Relaxed point defects in Ac6Te2RbP5 (R-3m)

Each is one defect in a periodic cell, named by the atoms that it adds and removes. Nearby atoms may have rearranged, and its site needn't be the most stable one. Unless it was free, the lattice is the bulk crystal's, which may come from another functional.

Ac in place of one P atom (Ac49P39Rb8Te16, charge +2, atomic moments summing to 0.6 μB), relaxed in r2SCAN:
112
Lattice="-9.0813 0 0 -4.5406 -7.8646 0 -4.5406 -2.6215 54.0348" pbc="T T T"
Te -4.746 -2.742 1.794
Te -6.933 -6.621 1.881
Te -9.177 -2.702 1.894
Te -11.404 -6.592 1.964
Rb -2.624 -1.539 4.096
Rb -4.701 -5.309 4.28
Rb -6.935 -1.425 4.32
Rb -9.059 -5.245 4.436
Te -0.707 -0.403 6.614
Te -6.676 -3.93 7.161
Te -11.291 -4.004 7.273
Te -9.231 -7.625 7.419
Ac -12.196 -6.87 8.179
Ac -6.765 -6.541 9.247
Ac -9.002 -2.595 9.166
Ac -4.482 -2.563 9.282
Ac -10.424 -6.062 10.807
P -4.337 -5.312 10.813
P -6.765 -1.136 10.832
P -2.144 -1.304 10.911
Ac -13.537 -7.837 12.797
Ac -6.743 -3.897 12.817
Ac -8.776 -8.053 13.064
Ac -11.344 -3.619 13.068
P -11.13 -6.458 14.204
P -6.663 -6.499 14.547
P -8.944 -2.558 14.55
P -4.537 -2.646 14.629
Ac -8.96 -5.188 16.395
Ac -4.461 -5.212 16.455
Ac -6.73 -1.271 16.451
Ac -2.12 -1.238 16.506
P -13.508 -7.82 18.109
P -9.004 -7.82 18.071
P -11.256 -3.916 18.071
P -6.72 -3.899 18.078
Ac -11.248 -6.5 20.007
Ac -6.73 -6.502 20.007
Ac -8.99 -2.588 20.007
Ac -4.449 -2.576 19.995
P -2.197 -1.281 21.647
P -9.001 -5.21 21.672
P -4.472 -5.213 21.66
P -6.739 -1.287 21.66
Ac -13.548 -7.823 23.56
Ac -9.008 -7.827 23.559
Ac -11.281 -3.888 23.559
Ac -6.735 -3.889 23.567
P -11.296 -6.529 25.23
P -6.757 -6.532 25.236
P -9.028 -2.597 25.236
P -4.484 -2.596 25.237
Ac -15.836 -9.138 27.116
Ac -11.294 -9.136 27.116
Ac -13.563 -5.206 27.116
Ac -9.026 -5.206 27.117
P -13.582 -7.844 28.807
P -9.041 -7.843 28.808
P -11.311 -3.911 28.808
P -6.772 -3.911 28.806
Ac -11.307 -6.52 30.67
Ac -6.765 -6.52 30.672
Ac -9.036 -2.587 30.672
Ac -4.496 -2.587 30.671
P -15.862 -9.156 32.383
P -11.32 -9.155 32.382
P -13.59 -5.223 32.382
P -9.05 -5.223 32.382
Ac -13.586 -7.834 34.23
Ac -9.047 -7.834 34.23
Ac -11.317 -3.902 34.23
Ac -6.776 -3.901 34.229
P -11.327 -6.533 35.959
P -6.787 -6.534 35.958
P -9.058 -2.602 35.959
P -4.517 -2.602 35.959
Ac -15.863 -9.146 37.787
Ac -11.323 -9.146 37.787
Ac -13.594 -5.216 37.788
Ac -9.051 -5.215 37.788
P -13.602 -7.845 39.534
P -9.06 -7.845 39.535
P -11.331 -3.911 39.533
P -6.789 -3.91 39.535
Ac -11.331 -6.529 41.343
Ac -6.789 -6.529 41.344
Ac -9.061 -2.597 41.344
Ac -4.518 -2.597 41.345
P -15.877 -9.157 43.116
P -11.338 -9.156 43.113
P -13.607 -5.227 43.114
P -9.07 -5.227 43.113
Ac -13.604 -7.842 44.919
Ac -9.067 -7.843 44.916
Ac -11.336 -3.912 44.916
Ac -6.797 -3.912 44.908
Te -11.35 -6.545 46.908
Te -6.813 -6.543 46.895
Te -9.078 -2.617 46.897
Te -4.547 -2.617 46.892
Rb -15.946 -9.203 49.347
Rb -11.379 -9.198 49.379
Rb -13.664 -5.252 49.374
Rb -9.098 -5.25 49.393
Te -13.754 -7.939 51.896
Te -9.149 -7.929 51.948
Te -11.448 -3.971 51.936
Te -6.858 -3.961 51.988
Ac -11.496 -6.646 53.807
Ac -6.906 -6.615 53.9
Ac -9.188 -2.684 53.885
Ac -4.603 -2.665 53.953

Ac in place of one P atom (Ac49P39Rb8Te16, charge +4), relaxed in r2SCAN:
112
Lattice="-9.0813 0 0 -4.5406 -7.8646 0 -4.5406 -2.6215 54.0348" pbc="T T T"
Te -4.515 -2.342 1.704
Te -11.202 -6.242 1.803
Te -6.75 -6.209 1.783
Te -9.004 -2.368 1.858
Rb -2.341 -0.957 3.866
Rb -4.36 -4.854 4.081
Rb -6.664 -0.935 4.12
Rb -8.86 -4.967 4.425
Te -5.442 -6.017 7.232
Te -9.049 -7.972 7.31
Te -7.564 -2.387 7.253
Te -11.131 -4.417 7.386
Ac -1.551 -1.3 7.485
Ac -11.819 -7.208 9.105
Ac -4.825 -3.148 9.157
Ac -7.212 -6.736 9.885
Ac -9.127 -3.417 9.941
P -2.313 -1.682 10.711
P -4.574 -5.582 11.089
P -6.817 -1.685 11.102
Ac -13.612 -8.166 12.931
Ac -9.192 -8.252 12.995
Ac -11.51 -4.248 12.997
Ac -6.72 -4.193 13.09
P -6.88 -6.906 14.48
P -9.157 -2.967 14.472
P -11.391 -6.864 14.584
P -4.527 -2.896 14.65
Ac -9.086 -5.507 16.495
Ac -2.25 -1.558 16.524
Ac -4.529 -5.516 16.566
Ac -6.817 -1.554 16.564
P -9.09 -8.129 18.126
P -11.356 -4.199 18.127
P -6.834 -4.204 18.119
P -13.631 -8.129 18.15
Ac -11.322 -6.762 20.085
Ac -6.795 -6.766 20.078
Ac -9.063 -2.839 20.08
Ac -4.513 -2.832 20.069
P -9.072 -5.461 21.714
P -4.535 -5.461 21.703
P -6.801 -1.533 21.703
P -2.266 -1.531 21.709
Ac -13.584 -8.033 23.615
Ac -9.043 -8.034 23.619
Ac -11.314 -4.1 23.619
Ac -6.772 -4.1 23.619
P -11.326 -6.726 25.28
P -6.785 -6.726 25.281
P -9.055 -2.794 25.281
P -4.515 -2.794 25.282
Ac -13.572 -5.371 27.156
Ac -9.032 -5.371 27.157
Ac -11.302 -1.439 27.156
Ac -6.762 -1.438 27.156
P -13.58 -7.99 28.856
P -9.039 -7.992 28.857
P -11.31 -4.057 28.857
P -6.768 -4.058 28.855
Ac -11.297 -6.645 30.693
Ac -6.757 -6.644 30.695
Ac -9.026 -2.714 30.694
Ac -4.487 -2.714 30.697
P -15.838 -9.258 32.427
P -11.299 -9.257 32.429
P -13.567 -5.329 32.429
P -9.029 -5.327 32.43
Ac -13.567 -7.921 34.235
Ac -9.024 -7.922 34.232
Ac -11.297 -3.986 34.233
Ac -6.754 -3.987 34.23
P -11.293 -6.593 35.988
P -6.755 -6.592 35.989
P -9.023 -2.664 35.989
P -4.485 -2.663 35.992
Ac -15.833 -9.19 37.768
Ac -11.295 -9.189 37.77
Ac -13.563 -5.261 37.771
Ac -9.024 -5.259 37.772
P -13.564 -7.861 39.535
P -9.021 -7.861 39.533
P -11.294 -3.926 39.533
P -6.751 -3.926 39.533
Ac -11.291 -6.524 41.311
Ac -6.75 -6.524 41.312
Ac -9.02 -2.593 41.313
Ac -4.48 -2.592 41.314
P -15.834 -9.126 43.08
P -11.297 -9.126 43.08
P -13.565 -5.196 43.081
P -9.026 -5.196 43.079
Ac -13.558 -7.789 44.878
Ac -9.018 -7.789 44.871
Ac -11.286 -3.858 44.872
Ac -6.752 -3.858 44.87
Te -11.302 -6.474 46.848
Te -6.768 -6.472 46.845
Te -9.037 -2.543 46.85
Te -4.497 -2.543 46.833
Rb -15.854 -9.006 49.322
Rb -11.282 -9.012 49.33
Rb -13.563 -5.066 49.32
Rb -9.017 -5.074 49.352
Te -13.566 -7.607 51.805
Te -9.003 -7.614 51.884
Te -6.692 -3.653 51.873
Te -11.298 -3.642 51.855
Ac -13.546 -10.203 53.748
Ac -11.321 -6.279 53.74
Ac -6.726 -6.28 53.782
Ac -8.99 -10.204 53.859

Ac in place of one P atom (Ac49P39Rb8Te16, charge +3, atomic moments summing to 0.4 μB), relaxed in r2SCAN:
112
Lattice="-9.0813 0 0 -4.5406 -7.8646 0 -4.5406 -2.6215 54.0348" pbc="T T T"
Te -4.499 -2.345 1.714
Te -11.182 -6.251 1.815
Te -6.734 -6.224 1.804
Te -8.988 -2.386 1.878
Rb -2.324 -0.976 3.879
Rb -4.322 -4.851 4.082
Rb -6.646 -0.934 4.129
Rb -8.817 -4.979 4.478
Te -5.466 -5.985 7.186
Te -7.564 -2.409 7.221
Te -9.053 -7.97 7.34
Te -11.139 -4.402 7.41
Ac -1.519 -1.268 7.483
Ac -11.873 -7.227 9.099
Ac -4.828 -3.137 9.159
Ac -7.16 -6.755 9.875
Ac -9.139 -3.342 9.938
P -2.411 -1.717 10.781
P -4.575 -5.574 11.095
P -6.821 -1.674 11.111
Ac -13.624 -8.163 12.922
Ac -9.192 -8.262 12.988
Ac -11.528 -4.24 12.995
Ac -6.722 -4.187 13.082
P -6.886 -6.898 14.48
P -9.161 -2.965 14.466
P -11.4 -6.864 14.577
P -4.543 -2.896 14.66
Ac -9.092 -5.505 16.486
Ac -2.257 -1.557 16.524
Ac -4.537 -5.515 16.563
Ac -6.827 -1.553 16.561
P -13.639 -8.127 18.145
P -9.096 -8.127 18.119
P -11.362 -4.196 18.12
P -6.841 -4.202 18.115
Ac -11.327 -6.759 20.083
Ac -6.802 -6.764 20.077
Ac -9.069 -2.839 20.079
Ac -4.521 -2.831 20.067
P -9.078 -5.461 21.705
P -4.541 -5.46 21.692
P -6.808 -1.531 21.692
P -2.273 -1.53 21.698
Ac -13.589 -8.032 23.616
Ac -9.049 -8.032 23.623
Ac -11.319 -4.099 23.621
Ac -6.778 -4.098 23.622
P -11.336 -6.727 25.265
P -6.791 -6.727 25.265
P -9.063 -2.793 25.265
P -4.521 -2.795 25.266
Ac -13.577 -5.368 27.164
Ac -9.036 -5.369 27.161
Ac -11.308 -1.435 27.163
Ac -6.764 -1.436 27.161
P -13.588 -7.994 28.833
P -9.049 -7.994 28.835
P -11.317 -4.06 28.832
P -6.78 -4.06 28.833
Ac -11.3 -6.638 30.701
Ac -6.757 -6.639 30.7
Ac -9.029 -2.709 30.705
Ac -4.487 -2.711 30.704
P -15.848 -9.258 32.398
P -11.306 -9.258 32.398
P -13.578 -5.331 32.403
P -9.037 -5.331 32.401
Ac -13.564 -7.917 34.246
Ac -9.024 -7.916 34.246
Ac -11.294 -3.978 34.24
Ac -6.754 -3.977 34.241
P -11.301 -6.592 35.962
P -6.76 -6.592 35.962
P -9.031 -2.667 35.967
P -4.49 -2.667 35.967
Ac -15.832 -9.182 37.779
Ac -11.292 -9.182 37.779
Ac -13.561 -5.258 37.785
Ac -9.021 -5.257 37.785
P -13.564 -7.865 39.527
P -9.023 -7.865 39.526
P -11.294 -3.926 39.523
P -6.753 -3.927 39.523
Ac -11.288 -6.522 41.321
Ac -6.747 -6.522 41.32
Ac -9.018 -2.594 41.325
Ac -4.477 -2.593 41.325
P -15.829 -9.125 43.088
P -11.29 -9.125 43.088
P -13.56 -5.196 43.09
P -9.019 -5.197 43.089
Ac -13.552 -7.789 44.884
Ac -9.011 -7.791 44.879
Ac -11.28 -3.857 44.879
Ac -6.744 -3.858 44.877
Te -4.484 -2.541 46.847
Te -11.287 -6.47 46.859
Te -6.753 -6.469 46.859
Te -9.021 -2.539 46.862
Rb -15.843 -9.02 49.301
Rb -11.273 -9.024 49.302
Rb -13.555 -5.082 49.292
Rb -9.009 -5.09 49.324
Te -13.553 -7.609 51.819
Te -8.989 -7.624 51.908
Te -11.286 -3.654 51.876
Te -6.67 -3.654 51.892
Ac -13.531 -10.21 53.754
Ac -11.307 -6.292 53.759
Ac -6.71 -6.288 53.791
Ac -8.973 -10.217 53.879

Ac in place of one P atom (Ac49P39Rb8Te16, charge +1, atomic moments summing to 0.3 μB), relaxed in r2SCAN:
112
Lattice="-9.0813 0 0 -4.5406 -7.8646 0 -4.5406 -2.6215 54.0348" pbc="T T T"
Te -4.727 -2.726 1.835
Te -6.944 -6.622 1.895
Te -9.203 -2.687 1.913
Te -11.431 -6.605 1.953
Rb -2.628 -1.464 4.237
Rb -4.706 -5.291 4.342
Rb -6.924 -1.413 4.38
Rb -9.094 -5.228 4.454
Te -14.161 -8.163 6.688
Te -11.403 -3.902 7.042
Te -6.764 -3.926 7.148
Te -9.166 -7.749 7.177
Ac -11.991 -6.767 8.266
Ac -9.116 -2.64 9.118
Ac -6.841 -6.561 9.177
Ac -4.518 -2.553 9.216
P -4.353 -5.298 10.818
P -6.805 -1.185 10.833
P -2.187 -1.284 10.885
Ac -10.443 -6.118 11.204
Ac -13.597 -7.873 12.761
Ac -6.757 -3.906 12.764
Ac -11.386 -3.599 13.029
Ac -8.76 -8.107 13.062
P -11.147 -6.461 14.237
P -6.671 -6.499 14.56
P -4.556 -2.662 14.618
P -8.959 -2.554 14.558
Ac -8.964 -5.197 16.339
Ac -4.448 -5.22 16.404
Ac -6.726 -1.277 16.395
Ac -2.122 -1.247 16.446
P -13.508 -7.819 18.093
P -9.003 -7.814 18.095
P -11.256 -3.909 18.087
P -6.719 -3.899 18.074
Ac -6.721 -6.509 19.948
Ac -4.444 -2.581 19.939
Ac -11.248 -6.508 19.95
Ac -8.982 -2.59 19.951
P -8.992 -5.204 21.669
P -4.465 -5.205 21.673
P -6.731 -1.28 21.67
P -2.187 -1.275 21.653
Ac -13.539 -7.824 23.51
Ac -8.999 -7.825 23.512
Ac -11.27 -3.892 23.509
Ac -6.728 -3.891 23.516
P -11.283 -6.521 25.24
P -6.743 -6.523 25.244
P -9.016 -2.588 25.246
P -4.47 -2.587 25.244
Ac -15.824 -9.137 27.078
Ac -11.282 -9.138 27.077
Ac -13.553 -5.206 27.079
Ac -9.012 -5.206 27.078
P -13.564 -7.835 28.821
P -9.025 -7.835 28.821
P -11.294 -3.903 28.819
P -6.754 -3.902 28.82
Ac -11.295 -6.519 30.645
Ac -6.754 -6.52 30.645
Ac -9.024 -2.589 30.646
Ac -4.484 -2.589 30.646
P -15.845 -9.148 32.396
P -11.304 -9.148 32.397
P -13.575 -5.217 32.398
P -9.034 -5.217 32.399
Ac -13.578 -7.837 34.215
Ac -9.036 -7.837 34.214
Ac -11.307 -3.902 34.213
Ac -6.766 -3.902 34.212
P -11.315 -6.531 35.973
P -6.775 -6.53 35.974
P -9.045 -2.6 35.975
P -4.505 -2.6 35.976
Ac -15.858 -9.151 37.779
Ac -11.318 -9.15 37.78
Ac -13.587 -5.221 37.781
Ac -9.048 -5.22 37.782
P -13.596 -7.846 39.552
P -9.053 -7.847 39.551
P -11.325 -3.912 39.551
P -6.782 -3.912 39.551
Ac -11.329 -6.536 41.346
Ac -6.789 -6.535 41.347
Ac -9.058 -2.604 41.347
Ac -4.517 -2.603 41.349
P -15.875 -9.161 43.133
P -11.337 -9.161 43.131
P -13.606 -5.23 43.131
P -9.067 -5.23 43.131
Ac -9.07 -7.851 44.925
Ac -13.606 -7.849 44.93
Ac -11.339 -3.919 44.926
Ac -6.799 -3.92 44.923
Te -11.354 -6.553 46.92
Te -6.818 -6.555 46.913
Te -9.085 -2.623 46.914
Te -4.549 -2.623 46.909
Rb -15.957 -9.21 49.39
Rb -11.391 -9.203 49.406
Rb -13.672 -5.263 49.401
Rb -9.115 -5.263 49.417
Te -13.755 -7.937 51.927
Te -9.172 -7.925 51.971
Te -11.464 -3.98 51.958
Te -6.881 -3.972 51.994
Ac -11.503 -6.638 53.873
Ac -6.919 -6.618 53.933
Ac -9.201 -2.688 53.915
Ac -4.628 -2.67 53.972

Ac in place of one P atom (Ac49P39Rb8Te16, charge -1, atomic moments summing to 0.3 μB), relaxed in r2SCAN:
112
Lattice="-9.0813 0 0 -4.5406 -7.8646 0 -4.5406 -2.6215 54.0348" pbc="T T T"
Ac -6.81 -3.932 -0.002
Ac -2.269 -3.931 -0.003
Ac -4.539 0.001 -0.003
Ac 0.001 0 -0.003
Te -11.359 -6.56 1.982
Te -6.818 -6.56 1.984
Te -9.087 -2.627 1.984
Te -4.547 -2.628 1.984
Rb -4.555 -5.253 4.55
Rb -6.826 -1.321 4.55
Rb -9.097 -5.254 4.55
Rb -2.285 -1.322 4.55
Te -13.645 -7.88 7.055
Te -9.103 -7.879 7.055
Te -11.373 -3.947 7.055
Te -6.834 -3.947 7.056
Ac -11.385 -6.575 9.06
Ac -6.845 -6.576 9.062
Ac -9.116 -2.642 9.062
Ac -4.573 -2.642 9.061
P -9.116 -5.272 10.821
P -4.573 -5.271 10.824
P -6.844 -1.338 10.825
P -2.304 -1.339 10.825
Ac -13.651 -7.878 12.644
Ac -9.114 -7.878 12.647
Ac -11.384 -3.949 12.648
Ac -6.841 -3.947 12.642
P -11.388 -6.583 14.411
P -6.843 -6.581 14.405
P -9.112 -2.65 14.402
P -4.579 -2.652 14.404
Ac -9.111 -5.254 16.214
Ac -4.576 -5.254 16.22
Ac -6.845 -1.328 16.221
Ac -2.304 -1.326 16.212
P -13.668 -7.9 17.991
P -9.108 -7.892 17.978
P -11.38 -3.956 17.982
P -6.852 -3.962 18.006
Ac -11.401 -6.577 19.764
Ac -6.843 -6.579 19.783
Ac -9.121 -2.631 19.784
Ac -4.575 -2.636 19.783
P -4.569 -5.275 21.548
P -9.146 -5.291 21.564
P -6.84 -1.329 21.555
P -2.317 -1.344 21.629
Ac -9.156 -7.855 23.296
Ac -11.379 -4.004 23.298
Ac -6.908 -3.985 23.31
Ac -13.633 -7.873 23.366
P -4.716 -2.731 25.074
P -9.085 -2.638 25.139
P -6.811 -6.549 25.159
P -11.369 -6.566 25.264
Ac -2.559 -1.483 26.467
Ac -4.573 -5.209 26.926
Ac -6.791 -1.353 26.937
Ac -9.008 -5.205 27.013
P -8.823 -7.856 28.823
P -6.743 -3.888 28.808
P -11.204 -3.693 28.823
Ac -14.869 -8.576 29.302
Ac -4.523 -2.609 30.627
Ac -11.25 -6.499 30.666
Ac -6.927 -6.166 30.96
Ac -8.816 -2.918 30.954
P -15.73 -9.066 32.226
P -11.225 -9.114 32.477
P -13.512 -5.157 32.479
P -9.127 -5.265 32.632
Ac -13.525 -7.811 34.195
Ac -9.007 -7.86 34.296
Ac -11.312 -3.876 34.296
Ac -6.679 -3.857 34.313
P -11.286 -6.511 36.011
P -9.019 -2.562 36.048
P -6.735 -6.515 36.05
P -4.455 -2.571 36.059
Ac -15.809 -9.132 37.814
Ac -11.301 -9.131 37.821
Ac -13.552 -5.227 37.826
Ac -9.019 -5.211 37.813
P -13.555 -7.823 39.633
P -9.023 -7.823 39.636
P -11.294 -3.89 39.637
P -6.746 -3.889 39.603
Ac -11.292 -6.523 41.385
Ac -6.759 -6.523 41.385
Ac -9.023 -2.598 41.387
Ac -4.488 -2.594 41.389
P -15.832 -9.136 43.203
P -11.298 -9.137 43.213
P -13.568 -5.206 43.213
P -9.021 -5.205 43.213
Ac -13.57 -7.833 44.974
Ac -9.027 -7.835 44.97
Ac -11.3 -3.899 44.97
Ac -6.756 -3.898 44.975
Te -11.312 -6.53 46.977
Te -6.773 -6.531 46.981
Te -9.046 -2.594 46.982
Te -4.498 -2.595 46.981
Rb -15.868 -9.16 49.482
Rb -11.325 -9.16 49.48
Rb -13.595 -5.227 49.481
Rb -9.057 -5.227 49.483
Te -13.612 -7.856 52.046
Te -9.072 -7.857 52.047
Te -11.342 -3.924 52.047
Te -6.802 -3.925 52.045

Ac in place of one Te atom (Ac49P40Rb8Te15, charge +1, atomic moments summing to 0.7 μB), loosely relaxed in r2SCAN:
112
Lattice="-9.0813 0 0 -4.5406 -7.8646 0 -4.5406 -2.6215 54.0348" pbc="T T T"
Te -4.569 -2.441 1.622
Te -11.364 -6.52 1.797
Te -6.928 -6.516 1.792
Te -9.182 -2.633 1.846
Rb -4.638 -4.907 3.827
Rb -6.788 -1.516 4.156
Rb -9.138 -5.293 4.444
Rb -2.457 -1.272 4.382
Ac -12.984 -6.785 6.694
Te -6.529 -4.512 6.983
Te -9.616 -7.956 7.129
Te -11.315 -3.955 7.146
Ac -9.056 -2.672 9.32
Ac -4.593 -2.742 9.274
Ac -6.879 -6.677 9.44
Ac -11.255 -6.574 9.7
P -2.29 -1.483 10.929
P -4.611 -5.308 11.031
P -6.804 -1.447 11.048
P -9.007 -5.233 11.081
Ac -13.622 -7.955 12.934
Ac -9.068 -7.96 12.949
Ac -11.348 -3.975 12.943
Ac -6.783 -3.985 12.936
P -11.355 -6.629 14.572
P -6.811 -6.637 14.613
P -9.091 -2.681 14.635
P -4.52 -2.669 14.636
Ac -9.066 -5.302 16.472
Ac -4.528 -5.302 16.466
Ac -6.796 -1.368 16.473
Ac -2.255 -1.369 16.481
P -13.61 -7.906 18.189
P -9.082 -7.91 18.194
P -11.349 -3.99 18.188
P -6.807 -3.985 18.173
Ac -11.338 -6.595 20.017
Ac -6.797 -6.594 20.016
Ac -9.068 -2.663 20.015
Ac -4.528 -2.663 20.019
P -4.539 -5.277 21.75
P -6.808 -1.349 21.748
P -2.265 -1.347 21.742
P -9.075 -5.274 21.751
Ac -13.611 -7.89 23.562
Ac -9.071 -7.891 23.559
Ac -11.342 -3.958 23.561
Ac -6.799 -3.958 23.562
P -11.347 -6.577 25.303
P -6.808 -6.577 25.304
P -9.078 -2.643 25.305
P -4.536 -2.642 25.307
Ac -13.613 -5.258 27.105
Ac -9.072 -5.257 27.106
Ac -11.342 -1.325 27.106
Ac -6.803 -1.325 27.106
P -13.616 -7.876 28.86
P -9.077 -7.876 28.859
P -11.347 -3.945 28.858
P -6.806 -3.945 28.859
Ac -6.801 -6.559 30.65
Ac -4.531 -2.626 30.65
Ac -11.342 -6.558 30.65
Ac -9.072 -2.626 30.65
P -15.884 -9.177 32.41
P -11.343 -9.178 32.409
P -13.614 -5.245 32.41
P -9.073 -5.245 32.41
Ac -13.611 -7.86 34.191
Ac -9.071 -7.86 34.192
Ac -11.341 -3.928 34.19
Ac -6.8 -3.927 34.19
P -11.342 -6.544 35.958
P -6.801 -6.544 35.958
P -9.072 -2.613 35.959
P -4.531 -2.613 35.958
Ac -15.882 -9.16 37.73
Ac -11.341 -9.161 37.73
Ac -13.611 -5.229 37.731
Ac -9.071 -5.23 37.732
P -13.61 -7.844 39.508
P -9.07 -7.845 39.51
P -11.34 -3.91 39.508
P -6.799 -3.91 39.508
Ac -11.342 -6.528 41.273
Ac -6.799 -6.528 41.272
Ac -9.07 -2.596 41.273
Ac -4.53 -2.598 41.276
P -15.877 -9.141 43.067
P -11.34 -9.142 43.068
P -13.609 -5.213 43.071
P -9.068 -5.21 43.065
Ac -13.608 -7.829 44.836
Ac -9.067 -7.823 44.824
Ac -11.335 -3.892 44.827
Ac -6.8 -3.894 44.829
Te -11.347 -6.515 46.818
Te -6.812 -6.519 46.822
Te -9.081 -2.592 46.828
Te -4.538 -2.581 46.806
Rb -11.351 -9.128 49.249
Rb -13.636 -5.169 49.23
Rb -15.925 -9.138 49.259
Rb -9.099 -5.213 49.284
Te -13.653 -7.74 51.762
Te -11.425 -3.878 51.846
Te -6.815 -3.866 51.826
Te -9.131 -7.835 51.883
Ac -13.676 -10.369 53.674
Ac -11.426 -6.504 53.793
Ac -6.846 -6.505 53.756
Ac -9.137 -10.45 53.875

Ac in place of one Te atom (Ac49P40Rb8Te15, charge +3, atomic moments summing to 0.7 μB), relaxed in r2SCAN:
112
Lattice="-9.0813 0 0 -4.5406 -7.8646 0 -4.5406 -2.6215 54.0348" pbc="T T T"
Te -4.755 -2.666 1.582
Te -11.391 -6.409 1.839
Te -6.948 -6.433 1.767
Te -9.144 -2.529 1.939
Rb -2.764 -1.314 3.696
Rb -6.6 -1.151 4.063
Rb -4.71 -5.086 4.211
Rb -9.071 -5.221 4.344
Ac -9.81 -1.398 6.53
Te -8.41 -7.964 6.96
Te -11.383 -4.155 7.115
Te -7.119 -3.273 7.072
Ac -4.487 -2.639 9.229
Ac -11.275 -6.642 9.341
Ac -6.764 -6.568 9.474
Ac -9.026 -2.763 9.743
P -4.439 -5.281 10.887
P -9.076 -5.444 11.015
P -6.704 -1.374 10.998
P -2.304 -1.326 10.951
Ac -13.554 -7.891 12.967
Ac -9.036 -7.939 12.993
Ac -11.345 -4 12.995
Ac -6.717 -3.977 12.999
P -6.759 -6.619 14.549
P -9.049 -2.688 14.498
P -11.329 -6.618 14.568
P -4.505 -2.705 14.59
Ac -9.03 -5.284 16.517
Ac -4.49 -5.292 16.543
Ac -2.216 -1.351 16.532
Ac -6.766 -1.349 16.538
P -13.593 -7.928 18.139
P -9.049 -7.921 18.126
P -11.313 -3.987 18.134
P -6.786 -3.987 18.132
Ac -11.308 -6.582 20.084
Ac -6.766 -6.58 20.086
Ac -4.496 -2.652 20.086
Ac -9.035 -2.649 20.084
P -9.057 -5.288 21.707
P -4.514 -5.289 21.711
P -6.783 -1.351 21.712
P -2.247 -1.353 21.71
Ac -13.584 -7.88 23.631
Ac -9.04 -7.874 23.631
Ac -11.308 -3.945 23.63
Ac -6.774 -3.946 23.628
P -11.332 -6.58 25.272
P -6.787 -6.578 25.274
P -9.059 -2.648 25.273
P -4.518 -2.648 25.27
Ac -15.856 -9.176 27.161
Ac -11.315 -9.177 27.16
Ac -13.585 -5.242 27.16
Ac -9.046 -5.244 27.16
P -13.601 -7.877 28.827
P -9.062 -7.877 28.825
P -11.332 -3.946 28.827
P -6.791 -3.946 28.826
Ac -11.32 -6.547 30.686
Ac -6.782 -6.547 30.685
Ac -9.051 -2.614 30.683
Ac -4.511 -2.611 30.683
P -15.874 -9.178 32.381
P -11.336 -9.178 32.382
P -13.604 -5.242 32.376
P -9.064 -5.242 32.38
Ac -13.599 -7.845 34.214
Ac -9.058 -7.848 34.213
Ac -11.33 -3.918 34.216
Ac -6.786 -3.92 34.215
P -11.337 -6.545 35.939
P -6.799 -6.544 35.939
P -9.067 -2.609 35.934
P -4.529 -2.609 35.936
Ac -15.876 -9.154 37.75
Ac -13.604 -5.216 37.748
Ac -9.065 -5.215 37.75
Ac -11.335 -9.152 37.753
P -13.614 -7.838 39.493
P -9.071 -7.838 39.495
P -11.343 -3.908 39.497
P -6.8 -3.909 39.496
Ac -11.344 -6.521 41.285
Ac -6.798 -6.52 41.286
Ac -9.07 -2.586 41.282
Ac -4.531 -2.587 41.285
P -15.883 -9.139 43.057
P -11.347 -9.139 43.058
P -13.615 -5.206 43.06
P -9.075 -5.207 43.053
Ac -13.614 -7.818 44.836
Ac -9.076 -7.82 44.825
Ac -11.341 -3.888 44.828
Ac -6.811 -3.89 44.826
Te -11.352 -6.509 46.821
Te -6.826 -6.514 46.815
Te -9.089 -2.581 46.822
Te -4.553 -2.589 46.798
Rb -15.973 -9.141 49.209
Rb -11.364 -9.129 49.236
Rb -13.666 -5.187 49.224
Rb -9.102 -5.176 49.264
Te -13.763 -7.84 51.743
Te -11.483 -3.828 51.844
Te -9.147 -7.793 51.892
Te -6.834 -3.823 51.889
Ac -13.732 -10.42 53.727
Ac -11.549 -6.514 53.661
Ac -6.863 -6.476 53.763
Ac -9.151 -10.388 53.884
